Relaxed crystal structures

BaCuF4 (Cmcm), relaxed in HSE06:
{"group": "Cmcm", "cell": {"a": 4.551, "b": 13.907, "c": 5.538}, "sites": [["Ba", "4c", 0.5, 0.3645, 0.75], ["Cu", "4c", 0, 0.4043, 0.25], ["F", "8f", 0, 0.3107, 0.4963], ["F", "4b", 0, 0.5, 0.5], ["F", "4c", 0.5, 0.4264, 0.25]]}
